Relaxed structures: amorphous Sn51In41W8 oxide

A learned potential made each cell by melting and quenching, and DFT then relaxed it at 0 K.

A cell of the glass, with its volume free (In14O66Sn18W3), relaxed in r2SCAN+rVV10:
101
Lattice="10.9777 0 0 0 10.9777 0 0 0 10.9777" pbc="T T T"
O 2.032 4.469 0.015
W 0.314 3.423 0.328
O 5.137 9.475 0.274
O 7.575 0.293 0.464
O 6.759 6.36 0.48
O 9.768 9.195 0.636
In 8.714 7.013 0.674
Sn 1.69 6.406 0.783
O 4.662 4.795 0.954
W 6.771 9.757 0.968
O 9.911 2.53 1.142
Sn 3.344 9.056 1.111
O 3.768 2.098 1.32
Sn 2.151 0.887 1.352
O 0.231 4.904 1.485
O 1.492 8.328 1.454
Sn 6.609 4.641 1.558
O 0.316 0.049 1.74
O 8.565 5.068 1.83
O 10.208 7.08 2.144
O 7.476 8.538 2.141
O 1.287 2.584 2.344
O 3.111 10.534 2.539
O 5.91 10.727 2.493
O 6.786 2.904 2.625
O 2.449 5.933 2.586
In 10.899 9.02 2.694
In 5.119 1.744 2.827
O 4.166 8.222 2.853
Sn 10.623 1.525 3.053
Sn 9.993 5.353 3.218
O 8.788 0.853 3.264
O 6.051 5.726 3.262
In 2.327 4.127 3.591
O 4.284 3.366 3.937
O 9.904 3.301 3.996
In 7.158 7.396 3.964
Sn 4.654 9.85 3.97
In 2.695 7.317 4.207
O 9.274 8.716 4.17
In 7.95 2.579 4.335
O 0.596 0.411 4.413
O 0.824 8.155 4.445
O 4.275 0.776 4.53
O 0.578 5.15 4.541
O 8.687 6.062 4.608
In 8.166 10.408 4.641
O 6.433 9.201 4.709
Sn 5.248 4.855 4.912
O 3.363 5.586 5.212
O 1.971 2.95 5.348
O 7.1 1.038 5.415
O 6.998 3.992 5.516
O 3.821 8.777 5.498
O 6.039 6.568 5.883
Sn 10.377 8.422 5.94
Sn 0.192 3.781 6.044
Sn 3.574 1.869 6.063
O 9.566 10.315 6.277
Sn 0.368 0.43 6.385
Sn 7.886 5.576 6.481
O 10.309 2.099 6.589
O 4.551 3.582 6.718
O 8.587 7.521 6.862
O 0.975 9.539 6.872
O 9.709 4.851 7.011
Sn 4.834 8.284 7.183
In 6.765 0.481 7.346
O 4.711 0.72 7.27
O 2.101 1.104 7.311
O 0.291 7.2 7.336
In 3.134 5.018 7.393
O 3.204 7.039 7.596
O 6.549 9.436 7.57
O 1.174 4.524 7.704
O 7.201 5.058 8.234
Sn 1.762 8.272 8.327
O 3.506 9.333 8.449
In 5.989 3.473 8.614
Sn 10.639 5.736 8.612
Sn 7.735 8.06 8.628
O 7.37 1.88 8.652
O 5.835 7.33 8.666
O 9.176 9.568 8.837
In 3.364 0.374 8.927
O 4.272 4.781 9.221
O 4.338 2.151 9.475
O 9.14 6.792 9.562
O 0.856 9.67 9.588
O 0.999 6.781 9.81
O 10.406 4.072 9.887
O 9.955 0.925 10.047
W 10.208 10.138 10.156
In 5.066 6.403 10.343
O 7.435 8.728 10.535
In 8.228 2.079 10.569
O 1.438 2.074 10.728
Sn 3.761 3.466 10.801
O 6.78 3.477 10.814
O 2.817 10.665 10.874
O 3.361 7.352 10.974

A cell of the glass, with its volume free (In14O64Sn17W3), relaxed in r2SCAN+rVV10:
98
Lattice="10.8554 0 0 0 10.8554 0 0 0 10.8554" pbc="T T T"
O 10.191 9.971 0.069
O 6.159 10.396 0.117
O 7.659 8.097 0.187
Sn 5.336 5.041 0.516
O 3.983 8.733 0.545
O 7.347 5.143 0.566
O 9.583 3.713 0.772
Sn 5.939 8.555 0.981
O 7.3 1.682 1.193
O 10.608 1.228 1.299
O 2.73 6.229 1.348
O 1.989 10.24 1.297
O 2.313 2.604 1.587
Sn 2.229 8.202 1.567
O 5.43 6.729 1.843
Sn 8.767 5.185 1.938
In 0.48 3.441 1.963
W 10.547 10.295 2
O 4.852 4.113 2.246
O 0.198 8.476 2.216
Sn 6.199 2.615 2.561
In 2.849 0.953 2.663
O 4.895 1.139 2.673
O 10.644 5.4 2.652
O 9.05 10.24 2.822
O 6.287 9.09 2.935
O 8.434 6.853 3.086
O 7.633 3.94 3.157
In 3.912 5.963 3.174
O 0.838 0.038 3.445
O 2.47 7.731 3.517
O 10.217 2.821 3.696
In 10.455 7.029 3.916
O 7.066 1.51 4.035
O 3.507 10.274 4.014
O 2.376 4.835 4.121
Sn 6.851 7.57 4.131
In 5.629 10.754 4.231
O 2.379 2.232 4.379
O 5.57 6.081 4.554
Sn 1.934 9.359 4.693
Sn 8.463 2.812 4.754
In 0.436 1.58 4.923
O 0.054 8.771 4.979
O 4.459 3.377 5.517
W 2.677 3.75 5.516
O 8.454 4.709 5.571
O 5.834 8.984 5.553
O 8.255 7.679 5.65
O 9.473 1.523 5.949
O 0.18 6.197 5.865
O 1.293 0.02 6.113
In 6.425 4.809 6.071
O 4.757 0.533 6.201
O 2.823 8.331 6.237
O 7.042 2.611 6.435
O 1.282 2.897 6.526
O 2.83 5.243 6.704
In 10.216 9.748 6.707
In 9.247 6.095 6.933
Sn 4.227 9.609 7.003
O 8.222 10.189 7.069
O 6.357 6.596 7.231
Sn 1.562 6.867 7.214
Sn 7.107 8.527 7.2
Sn 5.129 2.24 7.264
In 8.321 1.4 7.721
O 5.47 4.14 7.814
Sn 1.648 1.132 7.852
O 0.281 8.302 7.896
O 3.284 2.336 8.131
In 4.603 5.935 8.232
O 10.625 0.288 8.261
O 5.52 9.011 8.331
O 2.88 10.346 8.302
O 8.577 7.706 8.442
O 6.198 1.214 8.6
O 8.55 5.02 8.634
O 0.612 5.722 8.694
O 2.96 7.047 8.703
O 10.198 2.7 8.919
O 8.246 1.115 9.809
Sn 10.173 4.47 9.801
O 1.542 1.213 9.911
O 5.703 6.45 9.938
Sn 7.72 6.47 9.88
In 10.284 8.184 9.854
O 3.707 4.742 10.109
Sn 10.265 1.08 10.158
Sn 2.068 5.985 10.267
In 3.136 10.345 10.35
In 2.955 2.781 10.425
W 6.319 1.297 10.527
O 5.751 3.107 10.612
O 1.342 7.846 10.637
O 4.309 1.16 10.67
O 1.156 4.237 10.739
O 9.654 6.318 10.746

A cell of the glass, with its volume free (In14O63Sn18W2), relaxed in r2SCAN+rVV10:
97
Lattice="10.8747 0 0 0 10.8747 0 0 0 10.8747" pbc="T T T"
O 10.438 8.099 0.015
Sn 10.754 1.606 0.054
O 9.311 3.476 0.277
In 4.907 5.741 0.311
O 2.621 9.008 0.423
O 5.31 7.817 0.64
O 5.188 10.553 0.71
O 6.722 1.996 0.826
O 10.37 10.788 1.112
In 10.739 4.754 1.169
Sn 8.909 7.958 1.32
O 0.841 2.762 1.362
O 8.907 5.959 1.504
O 1.095 6.654 1.535
O 6.388 4.512 1.846
Sn 4.149 8.974 1.76
O 3.59 5.122 1.871
W 6.155 0.761 1.963
O 7.63 10.607 2.203
O 4.416 2.018 2.584
O 9.321 1.98 2.804
O 7.394 7.78 2.781
Sn 9.795 0.025 2.938
O 9.881 8.846 2.966
Sn 4.789 4.144 3.118
Sn 7.583 5.719 3.071
Sn 2.099 6.129 3.123
O 5.155 10.181 3.141
O 0.678 4.692 3.19
O 3.506 7.704 3.167
In 0.691 2.659 3.509
O 6.503 1.45 3.731
O 0.574 0.597 3.916
O 5.823 5.766 4.083
O 9.279 6.139 4.181
In 6.934 9.361 4.19
O 7.756 4.13 4.388
Sn 4.256 1.329 4.522
Sn 8.308 2.192 4.486
O 3.263 5.214 4.474
O 8.596 0.043 4.726
O 1.178 7.169 4.675
Sn 10.155 7.855 4.688
O 4.944 3.264 4.945
O 3.155 10.553 4.906
In 4.44 7.025 5.004
O 2.415 2.356 5.126
O 10.134 3.105 5.1
O 8.38 8.516 5.609
O 5.549 8.697 5.631
Sn 9.537 4.887 5.781
In 1.324 0.455 5.878
O 0.213 9.272 5.954
O 5.324 0.608 6.144
In 3.228 4.067 6.269
In 6.316 4.308 6.26
O 7.679 2.489 6.37
O 10.233 6.743 6.553
O 3.204 7.988 6.557
Sn 4.15 9.88 6.616
O 7.863 5.53 6.725
O 4.727 5.657 6.746
Sn 9.182 10.175 6.66
Sn 1.237 7.526 6.848
O 10.345 0.886 6.899
O 1.822 5.574 7.189
O 2.654 0.099 7.47
O 5.031 2.988 7.559
O 10.132 4.198 7.573
In 8.101 7.365 7.561
Sn 6.472 1.482 7.656
O 7.534 10.694 7.692
O 9.416 8.831 8.15
In 9.456 2.285 8.217
O 2.706 3.385 8.249
In 4.35 7.073 8.272
O 6.352 7.664 8.541
Sn 0.959 4.422 8.608
O 1.498 8.23 8.73
O 4.357 9.31 8.678
O 7.481 2.876 8.852
O 5.233 1.03 9.163
W 3.999 2.433 9.294
O 0.383 2.696 9.319
In 2.503 10.225 9.454
O 0.656 0.052 9.745
O 9.104 1.005 9.857
O 3.304 6.383 9.918
In 9.756 9.87 9.93
In 6.086 9.166 9.991
O 6.659 5.396 10.141
O 0.57 5.564 10.135
O 2.924 1.392 10.229
O 4.634 3.561 10.477
Sn 1.489 7.362 10.582
Sn 7.414 3.69 10.7
O 7.964 9.047 10.823

A cell of the glass, with its volume free (In14O64Sn17W3), relaxed in r2SCAN+rVV10:
98
Lattice="10.8409 0 0 0 10.8409 0 0 0 10.8409" pbc="T T T"
O 0.909 7.73 0.118
In 10.327 6.182 0.179
O 7.081 2.052 0.307
O 5.156 7.636 0.446
O 1.553 1.584 0.505
Sn 2.187 3.621 0.455
O 3.182 5.48 0.563
O 2.752 9.92 0.551
O 10.735 10.027 0.654
In 5.689 3.42 0.808
O 5.191 10.343 0.946
O 3.848 2.609 0.959
O 9.617 2.345 1.092
W 6.605 8.957 1.454
In 3.436 0.691 1.721
Sn 1.428 8.961 1.679
Sn 4.269 6.575 1.915
In 0.146 1.005 2.02
Sn 7.832 1.524 2.022
O 7.766 7.654 1.962
O 10.06 5.874 2.182
O 5.484 4.997 2.327
O 1.175 3.317 2.38
O 7.34 10.33 2.373
O 5.878 1.863 2.697
In 9.967 3.925 2.683
O 2.869 7.809 2.738
O 7.915 3.529 2.839
O 1.681 10.718 2.863
O 5.427 7.997 2.976
O 0.277 8.203 3.083
O 9.223 0.978 3.415
In 9.229 7.397 3.401
O 3.485 2.367 3.576
O 4.237 10.629 3.712
Sn 6.678 4.665 3.903
O 2.706 5.222 4.145
W 4.97 1.504 4.278
Sn 1.806 3.412 4.348
In 1.537 7.013 4.283
O 8.117 5.932 4.537
Sn 4.405 8.726 4.538
O 10.71 4.127 4.666
O 8.929 8.997 4.773
O 0.902 1.715 4.908
O 6.426 0.438 5.03
O 6.024 3.062 5.012
O 5.508 5.781 5.13
Sn 8.527 0.112 5.249
O 10.628 6.802 5.413
In 1.958 0.078 5.54
O 3.332 7.294 5.486
O 5.971 8.63 5.748
O 1.35 8.921 5.678
O 4.045 1.44 5.872
O 8.571 2.037 6.069
Sn 3.838 5.271 6.103
O 2.677 3.653 6.241
In 9.719 5.134 6.228
In 6.986 6.9 6.207
O 3.75 9.808 6.309
O 10.323 10.72 6.273
Sn 10.244 8.622 6.363
In 10.649 1.985 6.862
Sn 6.926 2.83 6.946
O 7.659 4.844 6.9
Sn 5.729 10.391 6.898
O 7.725 10.226 7.036
O 8.713 7.523 7.192
O 1.871 1.308 7.37
O 5.082 3.956 7.414
In 2.471 8.161 7.426
O 5.697 1.429 7.696
Sn 3.723 2.399 7.707
O 10.311 3.889 7.761
O 3.216 6.111 7.788
O 0.399 8.025 8.082
O 6.397 6.806 8.421
In 7.726 8.7 8.717
O 5.728 9.503 8.676
O 7.758 3.082 8.802
Sn 7.227 5.06 8.975
O 10.564 1.606 9.066
O 1.325 10.004 9.075
O 9.399 10.042 9.11
O 3.676 0.657 9.224
O 2.561 3.063 9.28
O 3.398 8.211 9.255
Sn 1.68 1.09 9.412
In 4.354 6.388 9.545
Sn 9.672 3.215 9.755
W 10.707 9.081 9.783
O 9.385 7.68 9.933
O 5.643 4.832 10.144
Sn 4.298 9.767 10.064
O 8.728 4.956 10.285
O 0.406 4.314 10.631
O 7.306 9.178 10.712

A cell of the glass, with its volume free (In14O64Sn17W3), relaxed in r2SCAN+rVV10:
98
Lattice="10.8482 0 0 0 10.8482 0 0 0 10.8482" pbc="T T T"
Sn 9.677 9.144 0.136
O 6.042 1.924 0.2
O 5.92 7.804 0.272
In 7.817 1.044 0.642
In 9.528 4.081 0.674
O 3.617 2.791 0.896
Sn 4.322 0.939 0.974
O 0.393 2.872 0.988
In 5.68 3.806 0.992
O 7.423 5.153 1.124
O 5.922 10.392 1.188
O 2.367 10.819 1.158
O 2.123 6.537 1.457
O 0.144 8.503 1.487
O 9.306 10.723 1.495
Sn 2.173 8.765 1.677
In 2.888 4.548 1.777
O 8.135 8.292 1.794
O 9.893 5.683 1.883
O 8.801 2.475 2.121
Sn 6.048 8.614 2.204
In 10.679 1.459 2.45
O 4.754 4.703 2.621
Sn 8.184 6.355 2.63
O 4.051 8.63 2.699
O 6.529 2.765 2.786
In 0.528 6.459 3.024
O 4.335 1.071 3.06
O 6.315 6.847 3.167
O 1.55 4.527 3.305
O 1.712 1.592 3.381
In 9.002 9.406 3.398
O 1.555 8.218 3.551
O 6.897 9.647 3.74
W 7.86 2.795 3.938
O 8.404 4.68 3.988
O 9.403 7.334 4.002
O 10.388 10.771 4.002
W 3.122 1.167 4.374
O 9.843 2.533 4.449
In 5.537 5.329 4.526
Sn 3.252 8.176 4.556
O 3.549 6.127 4.657
O 2.883 10.265 4.7
O 7.601 1.225 4.811
Sn 2.112 4.804 5.209
O 0.361 5.766 5.158
O 3.142 2.99 5.263
O 6.476 3.518 5.287
O 7.266 6.298 5.543
In 6.143 10.36 5.526
Sn 9.254 5.934 5.601
Sn 10.359 1.038 5.685
O 4.646 1.059 5.747
O 4.803 8.56 5.843
O 1.466 1.259 6.09
O 2.175 7.835 6.256
O 7.515 9.092 6.535
Sn 5.902 2.312 6.824
O 10.122 10.227 6.788
O 5.084 5.872 6.966
O 9.733 7.31 6.984
Sn 6.492 7.414 6.966
O 9.046 1.682 7.142
O 2.234 4.477 7.242
In 0.503 8.664 7.22
Sn 2.429 2.452 7.326
O 9.366 4.731 7.269
O 6.468 0.514 7.485
Sn 3.575 8.352 7.62
O 4.341 3.014 7.9
In 8.358 10.52 7.869
O 7.208 3.222 7.998
O 2.288 9.805 7.999
O 0.036 2.975 8.335
O 5.405 8.535 8.349
W 9.015 3.139 8.398
O 7.554 6.683 8.442
Sn 4.144 5.001 8.542
O 3.223 6.773 8.715
Sn 9.731 6.286 8.79
O 2.16 1.61 9.131
O 0.361 7.679 9.053
O 8.626 4.704 9.683
O 7.97 10.138 9.911
O 0.039 10.342 9.886
Sn 2.063 10.502 9.889
O 4.149 0.021 10.003
O 8.888 2.243 10.014
O 5.554 5.015 10.015
In 5.84 9.643 10.005
In 1.29 3.285 10.054
O 2.852 4.664 10.14
O 0.2 5.194 10.065
In 1.769 6.624 10.217
Sn 7.059 6.322 10.32
O 8.929 7.335 10.403
O 2.584 8.613 10.585

A cell of the glass, with its volume free (In14O66Sn18W3), relaxed in r2SCAN+rVV10:
101
Lattice="11.0269 0 0 0 11.0269 0 0 0 11.0269" pbc="T T T"
In 7.23 8.739 0.124
O 10.82 1.086 0.178
O 2.302 2.926 0.409
O 4.922 5.138 0.398
Sn 9.281 5.661 0.397
O 2.927 10.859 0.374
O 6.49 10.689 0.498
O 7.593 6.737 0.634
O 4.989 8.326 0.573
O 5.027 2.437 1.21
O 2.298 5.816 1.442
In 10.349 2.627 1.459
O 0.022 9.039 1.547
In 7.041 1.337 1.649
In 4.276 6.718 1.674
O 8.864 4.237 1.789
In 3.58 0.712 2.068
O 8.433 9.064 2.134
O 8.991 1.152 2.283
O 10.087 6.642 2.274
O 0.472 4.317 2.723
O 5.505 0.5 2.952
W 9.934 8.679 2.963
O 6.908 2.87 3.133
Sn 5.016 3.47 3.05
O 0.517 1.68 3.222
O 5.135 5.421 3.193
O 3.304 2.413 3.326
Sn 1.451 6.218 3.25
Sn 9.548 5.093 3.479
O 3.303 7.27 3.497
O 0.781 7.988 3.813
O 3.493 10.446 3.775
Sn 1.581 3.184 4.042
O 10.272 10.165 4.004
Sn 9.82 1.058 4.058
O 5.904 8.846 4.067
O 9.391 3.162 4.349
O 2.559 4.91 4.391
O 9.053 7.796 4.411
W 5.441 10.459 4.495
O 7.961 5.38 4.714
In 2.54 8.86 4.65
O 10.921 5.611 4.85
Sn 7.508 3.412 5.012
O 6.926 0.349 5.081
O 5.471 3.507 5.141
In 4.374 5.955 5.151
Sn 7.788 7.29 5.778
O 1.02 3.077 5.924
O 9.319 1.208 5.962
O 4.491 10.379 6.115
O 3.763 7.743 6.211
O 6.073 6.539 6.413
O 1.37 8.766 6.387
O 6.978 9.014 6.597
O 0.874 0.371 6.69
Sn 10.438 5.592 6.757
O 3.598 2.207 6.925
O 7.332 3.479 7.004
O 4.039 4.871 7.002
In 7.879 10.935 6.984
O 9.771 9.748 7.089
Sn 10.821 2.046 7.171
Sn 5.321 3.287 7.229
O 9.042 6.811 7.227
O 9.931 3.853 7.496
O 1.213 5.619 7.48
In 2.306 3.825 7.573
W 0.428 9.845 7.564
O 5.977 1.263 7.668
Sn 5.456 8.163 7.659
Sn 3.981 0.443 7.766
In 2.337 7.276 7.754
O 9.422 1.48 8.503
O 1.179 2.385 8.62
O 0.622 8.18 8.63
O 2.481 10.43 8.618
In 8.366 3.236 8.903
O 3.943 7.631 8.93
O 5.03 10.009 8.905
O 7.765 10.564 9.015
O 5.704 3.818 9.206
O 6.635 7.661 9.218
O 0.143 10.501 9.359
O 4.124 1.583 9.645
O 2.793 4.704 9.554
In 6.184 0.712 9.758
O 8.264 5.003 9.813
Sn 9.343 0.202 10.118
In 6.353 5.822 10.068
In 1.687 1.091 10.185
Sn 3.668 9.212 10.303
O 7.903 1.837 10.645
Sn 4.16 3.431 10.593
Sn 0.204 8.503 10.628
O 9.302 9.214 10.585
O 10.987 6.474 10.684
O 10.639 3.993 10.911
O 2.131 8.202 10.941
Sn 1.392 4.837 10.973
